Relaxed crystal structures

EuAg5Cd (I-4m2), relaxed in r2SCAN:
{"group": "I-4m2", "cell": {"a": 7.218, "c": 5.506}, "sites": [["Eu", "2a", 0, 0, 0], ["Ag", "2c", 0, 0.5, 0.25], ["Ag", "8g", 0.3069, 0.3069, 0], ["Cd", "2d", 0, 0.5, 0.75]]}

PtAu5Cd (Cm), relaxed in r2SCAN:
{"group": "Cm", "cell": {"a": 9.068, "b": 4.159, "c": 6.556, "beta": 99.45}, "sites": [["Pt", "2a", 0, 0, 0], ["Cd", "2a", 0.7126, 0, 0.1362], ["Au", "2a", 0.4272, 0, 0.2769], ["Au", "2a", 0.1405, 0, 0.4251], ["Au", "2a", 0.8571, 0, 0.5704], ["Au", "2a", 0.5682, 0, 0.7153], ["Au", "2a", 0.2849, 0, 0.8512]]}

PdAg5Cd (Imm2), relaxed in r2SCAN:
{"group": "Imm2", "cell": {"a": 2.945, "b": 3.972, "c": 20.613}, "sites": [["Pd", "2a", 0, 0, 0], ["Ag", "2a", 0, 0, 0.1425], ["Ag", "2a", 0, 0, 0.2857], ["Ag", "2a", 0, 0, 0.4276], ["Cd", "2a", 0, 0, 0.5662], ["Ag", "2a", 0, 0, 0.7148], ["Ag", "2a", 0, 0, 0.8583]]}

PdAu5Cd (Cm), relaxed in r2SCAN:
{"group": "Cm", "cell": {"a": 9.106, "b": 4.157, "c": 6.5, "beta": 98.82}, "sites": [["Pd", "2a", 0, 0, 0], ["Au", "2a", 0.7148, 0, 0.1376], ["Au", "2a", 0.4291, 0, 0.2794], ["Cd", "2a", 0.1402, 0, 0.4216], ["Au", "2a", 0.8561, 0, 0.5724], ["Au", "2a", 0.5682, 0, 0.7183], ["Au", "2a", 0.2844, 0, 0.8553]]}

NbAu5Cd (Cm), relaxed in r2SCAN:
{"group": "Cm", "cell": {"a": 9.594, "b": 2.97, "c": 8.774, "beta": 84.32}, "sites": [["Nb", "2a", 0, 0, 0], ["Au", "2a", 0.7129, 0, 0.1361], ["Au", "2a", 0.4292, 0, 0.2769], ["Cd", "2a", 0.1416, 0, 0.4276], ["Au", "2a", 0.8545, 0, 0.5676], ["Au", "2a", 0.5686, 0, 0.7217], ["Au", "2a", 0.2871, 0, 0.8594]]}

TiAu5Cd (Cm), relaxed in r2SCAN:
{"group": "Cm", "cell": {"a": 9.333, "b": 3.677, "c": 7.206, "beta": 91.69}, "sites": [["Ti", "2a", 0, 0, 0], ["Au", "2a", 0.7087, 0, 0.1358], ["Au", "2a", 0.4293, 0, 0.2723], ["Cd", "2a", 0.1497, 0, 0.4326], ["Au", "2a", 0.8696, 0, 0.581], ["Au", "2a", 0.5791, 0, 0.7358], ["Au", "2a", 0.2947, 0, 0.8674]]}
